Relaxed structures from a DFT study of these cases:
- a Ga vacancy with added 3 H near the interface of amorphous Al2O3 on amorphous InGaZnO4
- a Ga vacancy near the interface of amorphous Al2O3 on amorphous InGaZnO4

They can include metastable forms and reference structures, such as a clean host or a free molecule. Learned potentials proposed many of the starting structures, and made any amorphous part.

A periodic cell (Al52Ga19In20O158Zn20, charge +1), relaxed in r2SCAN:
269
Lattice="11 0 0 0 11 0 0 0 25.6374" pbc="T T T"
O 7.579 9.497 0.243
Ga 8.285 3.755 0.319
O 0.281 9.94 0.262
In 2.573 3.961 0.517
Zn 6.923 0.262 0.657
Zn 3.55 0.548 0.679
O 5.711 7.2 0.666
Ga 5.699 5.316 1.091
O 8.987 5.319 1.099
In 3.585 7.522 1.073
O 1.398 7.735 1.138
In 9.419 9.103 1.072
O 5.872 3.235 1.189
In 10.965 6.15 1.163
O 3.846 5.399 1.334
O 3.115 2.207 1.646
O 9.084 2.667 1.61
O 3.382 9.81 1.586
Zn 10.989 2.902 1.653
O 0.429 0.987 1.764
Zn 1.505 9.662 1.832
O 0.954 4.47 2.178
O 5.863 0.285 2.352
O 9.691 7.533 2.528
O 8.855 10.589 2.511
Ga 5.843 2.112 2.58
O 6.425 5.548 2.871
Zn 8.482 5.808 2.962
Ga 10.431 0.289 3.13
O 4.358 7.696 3.079
Ga 2.893 2.001 3.438
Zn 8.905 2.833 3.523
O 0.469 9.717 3.5
In 4.347 9.873 3.467
O 1.121 6.691 3.703
O 7.195 2.082 3.847
O 4.641 2.669 3.906
Ga 10.809 7.963 3.94
Zn 5.035 4.68 3.976
Ga 1.386 4.847 3.972
O 2.976 0.341 4.168
O 9.42 4.521 4.226
Zn 2.939 7.098 4.248
In 7.459 10.908 4.165
O 1.678 2.985 4.348
In 6.088 7.317 4.301
O 10.15 1.447 4.529
O 6.096 9.381 4.456
O 3.259 5.168 4.58
O 7.997 6.866 4.966
Zn 1.677 10.146 5.033
O 3.04 8.805 5.117
Ga 5.787 2.397 5.494
O 6.221 4.216 5.545
O 8.863 10.06 5.512
Zn 0.187 2.9 5.652
O 10.746 8.1 5.739
O 0.914 4.866 5.903
In 8.342 4.955 5.921
O 6.664 0.88 5.966
O 5.126 6.779 6.134
In 2.861 4.027 6.388
In 9.881 0.485 6.591
O 4.222 2.327 6.612
In 8.784 8.207 6.564
Zn 0.387 6.519 6.695
O 0.942 10.694 6.739
In 3.928 8.25 6.923
Zn 2.817 0.87 7.101
O 9.811 2.58 7.058
O 1.595 2.485 7.154
Zn 5.744 5.312 7.332
O 9.504 6.231 7.298
O 4.205 10.336 7.347
O 1.821 7.652 7.588
O 7.074 8.751 7.64
In 6.423 10.776 7.666
O 7.542 4.361 7.771
Ga 0.878 9.263 7.931
O 4.054 4.499 8.098
O 8.495 0.337 8.218
In 8.133 2.476 8.503
Ga 4.465 2.636 8.558
O 10.185 8.912 8.577
O 6.121 1.805 8.657
In 0.321 2.943 8.764
Zn 8.77 5.409 8.927
O 4.253 8.215 9.047
O 3.392 1.095 9.129
O 0.057 0.935 9.267
O 6.013 6.002 9.257
Ga 3.946 10.123 9.267
In 6.394 8.049 9.441
O 2.022 9.669 9.414
Zn 2.244 7.521 9.547
O 9.537 3.72 9.665
O 5.788 10.267 9.792
O 1.73 3.77 10.048
Zn 1.701 0.484 10.095
Ga 4.585 5.236 10.113
O 8.444 6.896 10.105
In 9.464 10.95 10.13
Ga 10.054 7.835 10.157
O 0.515 6.771 10.305
O 4.595 3.379 10.362
Zn 6.136 1.135 10.549
O 8.068 1.514 10.58
O 3.166 6.336 10.741
Ga 3.016 2.917 11.207
O 9.769 9.253 11.303
In 1.222 5.198 11.558
Zn 7.295 6.083 11.579
O 6.903 8.149 11.62
O 2.271 1.337 11.696
In 9.1 2.896 11.701
O 3.633 9.383 11.811
O 5.362 5.839 11.897
Ga 4.227 7.383 11.983
O 10.367 0.625 12.17
O 5.159 1.206 12.166
O 10.988 3.349 12.349
O 8.199 4.663 12.396
O 5.885 8.38 12.519
O 2.82 4.118 12.579
Zn 5.166 10.289 12.612
Ga 0.883 1.477 12.854
Ga 10.567 9.875 12.928
O 0.683 8.354 13.239
Ga 2.428 9.145 13.274
Zn 4.404 4.721 13.437
O 0.42 5.562 13.47
O 3.254 7.387 13.483
O 7.993 2.172 13.61
Ga 6.074 1.783 13.698
O 5.951 3.659 13.846
O 1.354 10.737 13.764
Al 7.698 4.122 14.028
O 6.313 10.801 14.017
Al 10.956 3.974 14.13
Al 0.591 7.004 14.412
O 9.524 10.132 14.433
O 0.528 2.248 14.456
O 9.321 3.872 14.896
In 9.289 1.18 14.977
O 7.341 5.633 15.005
O 3.06 9.307 15.069
O 4.042 5.634 15.245
O 10.074 7.276 15.273
Al 3.625 7.53 15.329
O 5.34 1.609 15.504
O 5.509 7.595 15.497
O 1.877 6.78 15.574
Al 1.81 10.452 15.573
Al 6.136 0.051 15.754
O 2.954 3.387 15.8
Al 9.744 8.997 15.774
O 0.606 4.277 15.918
Al 5.715 5.832 15.872
Al 2.37 5.078 16.002
Al 8.572 6.539 15.967
Al 1.303 2.527 16.121
O 7.81 0.377 16.308
O 2.109 0.988 16.289
O 8.177 8.301 16.312
O 0.342 9.664 16.328
Al 4.515 2.856 16.454
O 10.425 1.959 16.65
Al 9.707 3.669 16.728
O 5.639 4.222 16.802
O 5.45 9.828 16.797
Al 6.48 8.298 16.869
O 8.927 5.268 17.181
O 7.988 2.932 17.264
O 3.753 7.703 17.306
O 6.696 6.409 17.415
Al 7.204 4.485 17.623
O 2.63 10.195 17.722
Al 7.822 1.274 17.843
O 2.365 5.265 17.788
Al 4.095 9.335 17.829
O 4.173 2.011 17.961
Al 2.54 1.069 18.149
O 1.471 2.638 18.053
Al 0.859 9.632 18.069
Al 2.596 6.907 18.358
O 10.28 3.628 18.529
O 6.394 0.617 18.649
O 1.253 7.992 18.561
Al 10.804 1.864 18.655
Al 1.11 4.341 18.709
O 6.699 8.575 18.675
O 10.136 9.181 18.687
O 0.781 0.27 18.825
O 9.225 0.944 18.853
O 0.095 5.808 19.06
Al 7.167 6.887 19.154
Al 9.395 5.107 19.294
Al 10.621 7.531 19.338
O 7.462 4.777 19.362
O 8.898 6.895 19.415
Al 5.023 1.578 19.486
O 4.492 9.381 19.624
Al 9.414 10.409 19.706
Al 6.316 10.029 19.772
O 3.239 0.927 19.912
O 3.387 6.765 19.939
O 5.897 6.433 20.325
O 1.892 4.255 20.361
O 0.411 1.985 20.453
O 5.931 2.849 20.467
O 7.915 10.239 20.521
Al 0.935 0.259 20.721
Al 4.788 7.806 20.72
Al 6.131 4.673 20.787
O 5.491 0.397 20.879
O 2.01 9.795 20.868
Al 3.704 10.512 20.949
O 9.726 4.726 21.003
Al 2.929 5.509 21.077
O 0.059 7.529 21.073
O 10.385 10.468 21.131
Al 1.3 3.017 21.505
O 6.151 8.805 21.451
O 4.357 4.63 21.665
Al 6.553 1.685 21.817
Al 1.641 8.234 21.81
Al 0.017 5.789 21.859
O 3.577 8.258 22.015
O 1.78 6.327 22.148
Al 7.545 9.636 22.137
O 8.224 2.363 22.26
O 7.151 4.895 22.313
Al 8.811 4.197 22.424
O 0.981 0.541 22.542
O 2.697 2.489 22.522
O 0.46 4.024 22.655
O 3.834 10.94 22.773
Al 4.136 3.415 22.94
Al 10.58 10.297 22.897
O 6.948 0.127 23.004
O 9.025 9.106 22.993
O 5.593 2.43 23.141
O 9.766 5.965 23.137
Al 2.456 0.888 23.323
O 0.748 8.92 23.299
O 5 6.461 23.637
Al 4.136 7.94 23.639
Al 6.557 5.79 23.731
Al 5.321 10.849 23.745
Al 9.258 7.5 23.78
Al 8.684 1.735 23.873
O 9.98 0.552 24.212
O 9.304 3.551 24.203
O 7.563 7.192 24.207
Al 0.091 3.958 24.343
O 5.353 9.146 24.263
O 4.058 3.509 24.709
O 2.816 8.075 24.765
O 2.139 0.556 24.982
Al 5.704 2.666 25.032
Al 1.037 8.428 25.027
O 6.692 4.627 25.108
O 5.187 0.831 25.233
O 7.493 1.969 25.187
O 1.002 5.169 25.218
O 10.262 7.695 25.24
Al 6.554 8.25 25.218
O 0.573 2.598 25.357
Al 0.438 0.768 25.526

A periodic cell (Al52Ga19In20O158Zn20, charge +1), relaxed in r2SCAN:
269
Lattice="11 0 0 0 11 0 0 0 25.6374" pbc="T T T"
O 7.576 9.494 0.226
O 0.283 9.931 0.238
Ga 8.305 3.753 0.313
In 2.575 3.953 0.504
Zn 6.947 0.266 0.675
Zn 3.548 0.549 0.68
O 5.717 7.199 0.686
In 9.417 9.1 1.044
Ga 5.694 5.305 1.074
O 8.984 5.321 1.104
In 3.581 7.517 1.073
O 1.397 7.733 1.141
O 5.843 3.234 1.178
In 10.961 6.146 1.165
O 3.841 5.392 1.328
O 9.09 2.653 1.603
Zn 10.991 2.898 1.638
O 3.353 9.83 1.608
O 0.425 0.976 1.746
O 3.095 2.201 1.659
Zn 1.476 9.662 1.833
O 0.947 4.467 2.18
O 5.844 0.29 2.362
O 9.66 7.55 2.516
O 8.812 10.611 2.456
Ga 5.797 2.123 2.572
O 6.394 5.541 2.862
Zn 8.46 5.816 2.956
Ga 10.384 0.304 3.091
O 4.294 7.699 3.083
Ga 2.846 2.006 3.45
Zn 8.87 2.865 3.5
O 0.423 9.734 3.498
In 4.271 9.876 3.503
O 1.057 6.692 3.71
O 7.16 2.114 3.829
O 4.598 2.676 3.904
Ga 10.76 7.981 3.939
Zn 4.979 4.689 3.951
Ga 1.336 4.852 3.982
In 7.381 10.919 4.099
O 2.922 0.361 4.226
O 9.406 4.532 4.243
Zn 2.878 7.097 4.25
In 6.037 7.313 4.257
O 1.635 2.994 4.369
O 10.118 1.461 4.497
O 6.036 9.379 4.458
O 3.209 5.17 4.585
O 7.944 6.856 4.927
O 2.951 8.808 5.119
Zn 1.595 10.16 5.064
O 8.781 10.058 5.435
Ga 5.755 2.427 5.481
O 6.182 4.245 5.524
Zn 0.155 2.923 5.671
O 10.667 8.123 5.739
O 6.617 0.895 5.929
O 0.875 4.893 5.931
In 8.319 4.964 5.932
O 5.061 6.798 6.089
In 2.819 4.047 6.408
In 9.786 0.511 6.479
In 8.675 8.208 6.486
O 4.203 2.361 6.621
Zn 0.297 6.543 6.708
O 0.836 10.726 6.767
In 3.876 8.258 6.908
Zn 2.802 0.912 7.063
O 9.783 2.589 7.061
O 1.559 2.501 7.185
Zn 5.701 5.333 7.272
O 9.408 6.292 7.332
O 4.148 10.355 7.29
O 1.722 7.702 7.607
O 7.04 8.77 7.643
In 6.385 10.79 7.619
O 7.495 4.367 7.76
Ga 0.821 9.32 7.983
O 8.464 0.372 8.141
O 4.032 4.512 8.108
In 8.105 2.507 8.518
Ga 4.456 2.652 8.579
O 6.104 1.817 8.684
O 10.149 9.041 8.728
In 0.252 2.995 8.776
Zn 8.61 5.493 8.977
O 4.207 8.238 9.024
O 3.382 1.109 9.105
O 5.985 6.05 9.151
Ga 3.92 10.146 9.199
O 2.008 9.719 9.441
O 0.009 1.073 9.542
Zn 2.168 7.518 9.525
In 6.364 8.072 9.474
O 9.458 3.786 9.673
O 5.762 10.278 9.707
O 1.649 3.865 10.037
Ga 4.582 5.273 10.041
In 9.41 10.884 9.997
Zn 1.728 0.544 10.103
O 8.329 7.039 10.177
Ga 9.983 7.908 10.277
O 4.554 3.417 10.39
O 0.442 6.848 10.392
Zn 6.155 1.069 10.556
O 8.092 1.466 10.568
O 3.101 6.301 10.655
Ga 2.918 3.048 11.188
O 9.806 9.389 11.401
In 1.105 5.247 11.612
O 2.291 1.414 11.707
In 9.116 2.852 11.712
O 5.372 6.03 11.799
Zn 7.35 6.143 11.792
O 6.489 8.694 11.777
Ga 4.085 7.351 11.899
O 3.745 9.232 11.927
O 5.324 1.022 12.258
O 10.99 3.384 12.35
O 8.262 4.643 12.416
O 10.2 0.8 12.631
O 2.762 4.226 12.577
O 7.24 7.994 12.629
Zn 5.306 10.151 12.773
Ga 0.912 1.502 12.886
Ga 10.549 9.925 13.071
Ga 2.387 9.02 13.277
O 3.164 7.199 13.447
O 0.605 8.327 13.362
Zn 4.275 4.925 13.472
Ga 5.936 2.093 13.572
O 7.816 2.214 13.616
O 0.317 5.588 13.55
O 1.384 10.695 13.713
O 5.893 3.903 13.758
Al 7.728 4.15 14.039
Al 10.994 3.959 14.158
O 0.797 2.371 14.439
O 6.309 10.165 14.4
Al 0.49 6.986 14.558
O 9.515 10.103 14.579
In 9.262 1.209 14.871
O 9.351 3.705 14.882
O 7.402 5.62 15.039
O 3.067 9.213 15.023
O 5.45 7.493 15.179
O 5.273 1.667 15.295
Al 3.566 7.438 15.317
O 4.021 5.6 15.365
Al 1.858 10.403 15.533
O 1.85 6.737 15.625
O 10.057 7.251 15.55
Al 6.452 8.819 15.575
Al 6.101 0.237 15.821
O 2.959 3.373 15.833
Al 5.746 5.827 15.91
Al 9.758 8.994 15.928
O 0.59 4.257 16.004
Al 1.355 2.472 16.141
Al 2.345 5.041 16.066
Al 8.451 6.563 16.181
O 8.049 8.376 16.182
O 7.784 0.493 16.269
O 2.18 0.918 16.279
O 0.44 9.616 16.327
Al 4.521 2.867 16.43
O 10.496 1.891 16.595
Al 9.781 3.616 16.729
O 5.48 9.867 16.727
O 5.69 4.163 16.781
O 8.998 5.191 17.22
O 8.058 2.903 17.277
O 3.833 7.626 17.262
O 6.817 6.298 17.377
Al 7.247 4.432 17.641
O 2.777 10.106 17.74
O 2.404 5.221 17.837
Al 4.28 9.227 17.83
Al 7.904 1.264 17.854
O 4.27 1.917 17.886
Al 0.986 9.575 18.048
Al 2.628 0.977 18.124
O 1.544 2.567 18.055
Al 2.675 6.872 18.353
O 10.346 3.544 18.541
Al 10.882 1.79 18.631
O 1.312 7.937 18.571
O 10.164 9.126 18.586
O 6.465 0.625 18.658
Al 1.134 4.282 18.716
O 0.875 0.2 18.809
O 9.308 0.855 18.821
O 6.742 8.659 18.804
Al 7.175 6.995 19.029
O 0.112 5.752 19.051
Al 9.398 5.052 19.248
O 8.912 6.867 19.32
Al 10.654 7.475 19.288
O 7.517 4.642 19.382
Al 5.07 1.566 19.473
O 4.557 9.347 19.655
Al 9.45 10.32 19.681
Al 6.385 10.077 19.797
O 3.322 0.906 19.887
O 3.459 6.739 19.934
O 5.98 6.43 20.263
O 0.461 1.924 20.441
O 1.922 4.219 20.365
O 5.926 2.835 20.476
O 7.976 10.268 20.582
Al 0.979 0.205 20.705
Al 6.205 4.668 20.747
Al 4.866 7.785 20.727
O 5.547 0.383 20.889
O 2.074 9.767 20.863
Al 3.759 10.492 20.94
O 9.739 4.729 20.982
O 0.075 7.511 21.032
Al 2.963 5.486 21.061
O 10.454 10.368 21.09
Al 1.318 2.982 21.497
O 6.196 8.776 21.546
O 4.394 4.636 21.668
Al 6.573 1.689 21.821
Al 0.032 5.777 21.825
Al 1.672 8.202 21.788
O 3.618 8.213 22.011
O 1.796 6.307 22.114
Al 7.587 9.641 22.181
O 8.242 2.357 22.253
O 7.179 4.889 22.307
Al 8.838 4.186 22.411
O 1.008 0.498 22.527
O 2.72 2.466 22.512
O 0.458 3.99 22.636
O 3.869 10.925 22.765
Al 4.156 3.408 22.925
Al 10.614 10.264 22.879
O 6.981 0.13 23.041
O 9.068 9.095 23.01
O 5.609 2.42 23.146
O 9.797 5.952 23.123
Al 2.481 0.864 23.31
O 0.777 8.882 23.282
Al 4.155 7.927 23.644
Al 6.585 5.775 23.726
O 5.028 6.454 23.671
Al 9.281 7.478 23.779
Al 5.344 10.842 23.761
Al 8.683 1.715 23.868
O 9.999 0.546 24.185
O 9.312 3.544 24.201
O 7.586 7.179 24.213
Al 0.099 3.951 24.329
O 5.356 9.14 24.28
O 4.062 3.503 24.697
O 2.829 8.061 24.768
O 2.15 0.547 24.97
Al 5.709 2.659 25.029
Al 1.049 8.41 25.019
O 6.705 4.617 25.107
O 5.192 0.827 25.244
O 7.501 1.964 25.191
O 1.002 5.163 25.213
O 10.279 7.678 25.237
Al 6.559 8.231 25.218
O 0.587 2.593 25.346
Al 0.446 0.762 25.504

A periodic cell (Al52Ga19In20O158Zn20, charge +1), relaxed in r2SCAN:
269
Lattice="11 0 0 0 11 0 0 0 25.6374" pbc="T T T"
O 7.583 9.501 0.236
O 0.263 9.923 0.243
Ga 8.29 3.748 0.319
In 2.568 3.956 0.52
Zn 6.921 0.266 0.662
Zn 3.536 0.542 0.665
O 5.707 7.21 0.669
Ga 5.696 5.322 1.078
O 8.989 5.314 1.092
In 3.577 7.526 1.087
O 1.387 7.726 1.134
In 9.413 9.089 1.072
O 5.852 3.23 1.192
In 10.961 6.138 1.152
O 3.842 5.397 1.336
O 3.089 2.193 1.649
O 9.056 2.641 1.62
Zn 10.959 2.884 1.637
O 3.346 9.828 1.607
O 0.402 0.965 1.757
Zn 1.47 9.652 1.825
O 0.937 4.444 2.172
O 5.839 0.275 2.35
O 9.672 7.527 2.529
O 8.825 10.561 2.542
Ga 5.814 2.098 2.575
O 6.42 5.559 2.859
Zn 8.478 5.791 2.943
Ga 10.398 0.291 3.131
O 4.347 7.711 3.081
Ga 2.878 1.997 3.44
Zn 8.871 2.826 3.525
O 0.433 9.712 3.496
In 4.315 9.883 3.483
O 1.093 6.683 3.689
O 7.16 2.064 3.858
O 4.623 2.667 3.907
Zn 5.007 4.689 3.947
Ga 1.331 4.841 3.963
Ga 10.783 7.952 3.951
O 2.963 0.36 4.229
O 9.411 4.513 4.218
Zn 2.922 7.086 4.239
In 7.449 10.907 4.206
In 6.111 7.336 4.255
O 1.667 2.972 4.377
O 10.109 1.429 4.549
O 3.217 5.153 4.546
O 6.064 9.402 4.487
O 8 6.88 4.984
Zn 1.621 10.153 5.02
O 2.977 8.804 5.102
Ga 5.808 2.406 5.485
O 6.214 4.229 5.497
O 8.805 10.06 5.605
Zn 0.147 2.861 5.657
O 10.742 8.099 5.752
O 0.851 4.847 5.888
In 8.377 4.971 5.929
O 6.733 0.934 6.044
O 5.087 6.783 6.035
In 2.802 3.981 6.312
O 4.222 2.338 6.601
In 8.775 8.193 6.624
In 9.826 0.478 6.667
Zn 0.363 6.501 6.717
O 0.913 10.724 6.744
In 3.938 8.258 6.869
Zn 2.824 0.872 7.006
O 9.791 2.574 7.097
O 1.567 2.485 7.204
Zn 5.741 5.322 7.197
O 4.222 10.361 7.263
O 9.477 6.23 7.354
O 1.827 7.6 7.603
O 7.51 4.347 7.725
O 7.061 8.73 7.721
In 6.475 10.764 7.708
Ga 0.898 9.216 7.842
O 3.986 4.518 7.998
O 8.516 0.374 8.377
In 8.076 2.509 8.548
Ga 4.448 2.623 8.539
O 10.205 8.922 8.488
O 6.088 1.812 8.72
In 0.244 3.079 8.758
Zn 8.541 5.492 8.98
O 4.216 8.236 8.973
O 3.388 1.1 9.09
O 5.968 5.971 9.107
Ga 3.943 10.141 9.149
O 2.017 9.731 9.323
In 6.354 7.998 9.532
O 10.983 1.164 9.552
Zn 2.307 7.601 9.605
O 9.443 3.816 9.668
Ga 4.407 5.285 9.727
O 5.736 10.282 9.773
Zn 1.694 0.55 9.932
O 1.632 4.011 10.019
O 8.449 7.054 10.138
Ga 10.06 7.955 10.071
O 4.468 3.487 10.309
In 9.411 0.173 10.406
O 0.58 7 10.445
Zn 6.082 1.047 10.614
O 7.95 1.649 10.704
O 3.371 6.393 10.79
Ga 2.862 3.14 11.145
O 9.772 9.359 11.308
O 2.233 1.453 11.624
In 1.075 5.354 11.65
O 6.065 7.549 11.558
In 9.066 3.083 11.713
O 3.433 9.369 11.822
Ga 4.316 7.642 11.943
Zn 7.756 6.623 12.01
O 5.135 1.293 12.275
O 10.927 3.615 12.325
O 8.053 4.762 12.42
Zn 3.634 0.197 12.535
O 10.089 0.96 12.521
O 2.715 4.249 12.584
Ga 0.848 1.349 12.887
Ga 9.894 9.062 13.14
Ga 2.356 8.98 13.323
O 8.758 7.613 13.376
O 0.632 8.355 13.449
O 3.404 7.308 13.483
O 0.382 5.683 13.63
Ga 5.959 2.097 13.659
O 7.801 2.288 13.692
O 1.877 10.905 13.699
Zn 4.014 4.611 13.848
O 5.812 3.91 13.933
Al 10.999 4.032 14.137
Al 7.683 4.222 14.057
O 6.091 8.617 14.197
O 5.821 10.007 14.244
O 0.785 2.406 14.346
O 9.627 10.093 14.635
Al 0.566 7.041 14.667
In 9.304 1.17 14.779
O 9.345 3.864 14.882
O 7.351 5.787 14.966
Al 8.508 7.146 15.069
O 3.059 9.227 15.086
O 5.338 1.48 15.334
Al 3.617 7.545 15.377
O 5.551 7.876 15.396
O 4.171 5.778 15.467
O 10.187 7.432 15.65
Al 2.002 10.536 15.553
O 3.135 3.483 15.681
O 1.955 6.768 15.657
Al 6.139 10.94 15.758
O 0.709 4.29 15.959
Al 5.856 5.771 15.979
Al 1.341 2.533 16.072
Al 2.414 5.089 16.121
O 7.795 0.363 16.191
O 2.308 1.08 16.244
O 8.101 8.499 16.187
Al 9.849 9.137 16.244
O 0.547 9.812 16.314
Al 4.631 2.805 16.39
O 10.5 1.943 16.503
Al 9.698 3.628 16.729
O 5.814 4.128 16.749
Al 6.593 8.351 17.048
O 5.526 9.838 16.956
O 8.042 2.779 17.289
O 8.85 5.109 17.314
O 3.83 7.727 17.322
O 6.484 6.565 17.447
Al 7.304 4.306 17.702
O 2.77 10.265 17.694
Al 7.887 1.139 17.791
O 4.32 2.012 17.907
O 2.488 5.239 17.868
Al 4.163 9.331 17.918
O 1.563 2.628 18.008
Al 1.042 9.674 18.014
Al 2.668 1.119 18.125
O 10.11 9.166 18.346
Al 2.666 6.91 18.386
O 10.364 3.542 18.513
O 1.327 8.035 18.527
Al 10.879 1.814 18.629
O 6.484 0.584 18.683
O 9.327 0.818 18.74
Al 1.132 4.325 18.687
O 0.876 0.251 18.804
O 6.862 8.607 18.795
O 0.132 5.805 18.858
Al 9.446 5.125 19.139
Al 7.19 6.827 19.174
Al 10.666 7.488 19.213
O 7.37 4.819 19.381
O 8.936 6.902 19.354
Al 5.125 1.58 19.48
Al 9.452 10.3 19.625
O 4.559 9.371 19.676
O 3.357 0.956 19.863
Al 6.387 10.029 19.852
O 3.404 6.785 19.979
O 0.451 1.938 20.423
O 1.86 4.265 20.366
O 5.924 6.474 20.401
O 5.968 2.858 20.475
O 8.002 10.271 20.564
Al 0.972 0.219 20.693
Al 6.127 4.691 20.819
Al 4.824 7.82 20.796
O 2.098 9.809 20.841
O 5.553 0.411 20.901
O 9.751 4.767 20.89
O 0.117 7.542 20.942
O 10.473 10.327 21.022
Al 3.768 10.555 20.95
Al 2.919 5.509 21.094
Al 1.261 3.017 21.493
O 6.184 8.86 21.505
O 4.351 4.617 21.664
Al 6.591 1.718 21.834
Al 0.011 5.85 21.762
Al 1.662 8.21 21.765
O 3.586 8.248 22.049
O 8.266 2.378 22.246
O 1.767 6.302 22.166
Al 7.59 9.672 22.174
O 7.187 4.887 22.316
Al 8.89 4.234 22.368
O 0.975 0.501 22.507
O 2.662 2.494 22.522
O 0.342 3.965 22.627
Al 10.601 10.259 22.846
O 3.853 10.973 22.765
Al 4.122 3.403 22.938
O 6.982 0.154 23.038
O 9.064 9.11 22.995
O 5.597 2.443 23.141
O 9.762 5.985 23.053
Al 2.439 0.878 23.308
O 0.765 8.888 23.267
O 5.03 6.466 23.634
Al 6.585 5.782 23.728
Al 4.143 7.931 23.666
Al 5.337 10.859 23.748
Al 9.271 7.491 23.766
Al 8.693 1.748 23.868
O 9.99 0.55 24.174
O 9.294 3.57 24.224
O 7.58 7.194 24.21
Al 0.084 3.935 24.337
O 5.353 9.157 24.273
O 4.045 3.498 24.707
O 2.822 8.074 24.785
O 2.123 0.537 24.964
Al 5.704 2.672 25.034
Al 1.036 8.411 25.008
O 6.684 4.627 25.116
O 5.182 0.837 25.235
O 7.492 1.971 25.183
O 1 5.147 25.206
O 10.27 7.672 25.226
Al 6.557 8.249 25.216
O 0.563 2.578 25.355
Al 0.419 0.75 25.508
